Relaxed crystal structures

Ta3Re (Immm), relaxed in PBEsol:
{"group": "Immm", "cell": {"a": 3.201, "b": 4.529, "c": 9.218}, "sites": [["Ta", "2a", 0, 0, 0], ["Ta", "4j", 0.5, 0, 0.2579], ["Re", "2c", 0.5, 0.5, 0]]}

Ta3Ru (Immm), relaxed in r2SCAN:
{"group": "Immm", "cell": {"a": 3.197, "b": 4.536, "c": 9.246}, "sites": [["Ta", "2a", 0, 0, 0], ["Ta", "4j", 0.5, 0, 0.2556], ["Ru", "2c", 0.5, 0.5, 0]]}

Ta3Ru (P4/nmm), relaxed in r2SCAN:
{"group": "P4/nmm", "origin": 2, "cell": {"a": 3.195, "c": 13.162}, "sites": [["Ta", "2c", 0.25, 0.25, 0.0662], ["Ta", "2c", 0.25, 0.25, 0.3076], ["Ta", "2c", 0.25, 0.25, 0.5636], ["Ru", "2c", 0.25, 0.25, 0.8157]]}

Ta3Os (P4/nmm), relaxed in r2SCAN:
{"group": "P4/nmm", "origin": 2, "cell": {"a": 3.201, "c": 13.195}, "sites": [["Ta", "2c", 0.25, 0.25, 0.0657], ["Ta", "2c", 0.25, 0.25, 0.3078], ["Ta", "2c", 0.25, 0.25, 0.5634], ["Os", "2c", 0.25, 0.25, 0.8154]]}

Ta3Ru (Pm-3n), relaxed in r2SCAN:
{"group": "Pm-3n", "cell": {"a": 5.134}, "sites": [["Ru", "2a", 0, 0, 0], ["Ta", "6c", 0.25, 0, 0.5]]}
